Relaxed crystal structures

V2Mn4BeAl (P4/nmm), relaxed in r2SCAN:
{"group": "P4/nmm", "origin": 1, "cell": {"a": 4.165, "c": 11.959}, "sites": [["Mn", "2a", 0, 0, 0], ["Mn", "4f", 0, 0, 0.2383], ["Mn", "2b", 0, 0, 0.5], ["V", "2c", 0, 0.5, 0.8811], ["V", "2c", 0, 0.5, 0.369], ["Be", "2c", 0, 0.5, 0.1196], ["Al", "2c", 0, 0.5, 0.6304]]}
